Relaxed surfaces of Ca2PbF6 (Pnma)

Miller indices refer to the conventional cell with roughly a = 6.1 Å, b = 3.6 Å, c = 21.6 Å. A slab's termination, or an adsorbate's site, needn't be the most stable one. Unless it was free, the lattice is the bulk crystal's, which may come from another functional.

A (210) slab (40 Ca, 120 F and 20 Pb atoms), relaxed in r2SCAN+rVV10 with the first 60 atoms held:
180
Lattice="9.4901 0 0 0 21.5279 0 0 0 25.5864" pbc="T T F"
F 8.709 4.758 10.943
F 3.964 6.006 10.943
F 3.907 13.132 10.874
F 8.652 19.16 10.874
Ca 1.631 4.344 10.99
Ca 6.376 6.42 10.99
F 8.744 11.877 10.985
F 3.999 20.414 10.985
Ca 1.682 11.56 11.051
Pb 6.444 13.528 11.071
Pb 1.699 18.764 11.071
Ca 6.427 20.732 11.051
Ca 0.27 0.796 12.201
Pb 4.998 2.764 12.18
Pb 0.253 8 12.18
Ca 5.015 9.968 12.201
F 2.698 1.114 12.266
F 7.443 9.65 12.266
Ca 0.321 15.108 12.261
F 2.733 15.522 12.309
F 7.478 16.77 12.309
Ca 5.066 17.184 12.261
F 7.535 2.368 12.377
F 2.79 8.396 12.377
F 0.615 3.075 12.613
F 5.36 7.689 12.613
F 5.467 0.406 12.74
F 0.722 10.358 12.74
F 3.13 4.25 12.784
F 7.875 6.513 12.784
F 3.182 11.17 12.846
F 5.519 15.014 12.803
F 0.774 17.277 12.803
F 7.927 21.122 12.846
F 8.034 13.839 12.973
F 3.289 18.453 12.973
F 1.114 13.132 13.209
F 5.859 19.16 13.209
Ca 8.328 4.344 13.325
F 5.916 4.758 13.278
F 1.171 6.006 13.278
Ca 3.583 6.42 13.325
F 5.951 11.877 13.32
F 1.206 20.414 13.32
Ca 8.379 11.56 13.386
Pb 3.651 13.528 13.406
Pb 8.396 18.764 13.406
Ca 3.634 20.732 13.386
Ca 6.967 0.796 14.536
Pb 2.205 2.764 14.515
Pb 6.95 8 14.515
Ca 2.222 9.968 14.536
F 9.395 1.114 14.601
F 4.65 9.65 14.601
Ca 7.018 15.108 14.596
F 9.43 15.522 14.644
F 4.685 16.77 14.644
Ca 2.273 17.184 14.596
F 4.742 2.368 14.712
F 9.487 8.396 14.712
Pb 1.219 2.717 7.49
Pb 5.964 8.047 7.49
F 8.126 1.067 7.68
F 3.381 9.697 7.68
Ca 5.867 0.886 7.849
Ca 1.122 9.878 7.849
F 3.521 2.302 7.858
F 6.078 3.101 7.868
F 1.333 7.663 7.868
F 8.266 8.462 7.858
Ca 5.779 15.259 7.871
F 8.526 15.794 7.867
F 3.781 16.497 7.867
Ca 1.034 17.033 7.871
F 1.383 0.484 8.026
F 6.128 10.28 8.026
F 8.961 4.313 8.092
F 4.216 6.451 8.092
F 8.861 11.149 8.072
F 1.666 14.954 8.059
F 6.411 17.338 8.059
F 4.116 21.143 8.072
F 4.226 13.72 8.233
F 8.971 18.572 8.233
F 6.842 13.441 8.57
F 2.097 18.851 8.57
Ca 4.388 4.297 8.739
F 2.113 4.598 8.668
F 6.858 6.166 8.668
Ca 9.133 6.467 8.739
Pb 9.301 13.577 8.678
Pb 4.556 18.715 8.678
Ca 4.363 11.506 8.789
F 2.008 11.795 8.764
F 6.753 20.497 8.764
Ca 9.108 20.786 8.789
Pb 7.814 2.905 9.681
Pb 3.069 7.859 9.681
Ca 3.043 0.735 9.766
F 0.866 2.44 9.786
F 5.611 8.323 9.786
Ca 7.788 10.028 9.766
Ca 3.121 15.065 9.838
Ca 7.866 17.227 9.838
F 5.44 1.154 10.013
F 0.695 9.61 10.013
F 5.509 15.583 10.068
F 0.764 16.709 10.068
F 8.244 0.508 10.441
F 3.399 3.025 10.363
F 5.934 4.274 10.425
F 1.189 6.49 10.425
F 8.144 7.739 10.363
F 3.499 10.256 10.441
F 5.954 11.163 10.476
F 8.319 14.972 10.45
F 3.574 17.32 10.45
F 1.209 21.129 10.476
F 1.303 13.837 10.582
F 6.048 18.455 10.582
F 7.346 3.073 15.004
F 2.601 7.691 15.004
F 2.695 0.399 15.111
F 0.33 4.208 15.136
F 5.075 6.556 15.136
F 7.44 10.365 15.111
F 0.405 11.272 15.145
F 5.15 21.02 15.145
F 5.25 13.789 15.223
F 2.715 15.038 15.162
F 7.46 17.254 15.162
F 0.504 18.503 15.223
F 3.14 4.819 15.518
F 7.885 5.945 15.518
F 3.209 11.918 15.574
F 7.954 20.374 15.574
Ca 5.528 4.301 15.748
Ca 0.783 6.463 15.748
Ca 5.606 11.499 15.821
F 7.783 13.204 15.8
F 3.038 19.087 15.8
Ca 0.861 20.792 15.821
Pb 0.835 13.669 15.906
Pb 5.58 18.623 15.906
Ca 4.286 0.742 16.798
F 6.641 1.031 16.822
F 1.896 9.733 16.822
Ca 9.031 10.022 16.798
Ca 4.261 15.061 16.847
Ca 9.006 17.231 16.847
Pb 8.838 2.813 16.908
Pb 4.093 7.951 16.908
F 6.536 15.362 16.918
F 1.791 16.93 16.918
F 1.807 2.677 17.016
F 6.552 8.087 17.016
F 4.423 2.956 17.354
F 9.168 7.808 17.354
F 9.278 0.385 17.514
F 6.983 4.19 17.528
F 2.238 6.574 17.528
F 4.533 10.379 17.514
F 9.178 15.077 17.494
F 4.433 17.215 17.494
F 7.266 11.248 17.56
F 2.521 21.044 17.56
Ca 2.87 4.495 17.715
F 0.123 5.03 17.719
F 4.868 5.734 17.719
Ca 7.615 6.269 17.715
Ca 2.782 11.65 17.737
F 5.128 13.066 17.728
F 2.571 13.865 17.719
F 7.316 18.427 17.719
F 0.383 19.226 17.728
Ca 7.527 20.642 17.737
F 0.523 11.831 17.907
F 5.268 20.461 17.907
Pb 7.43 13.481 18.096
Pb 2.685 18.811 18.096
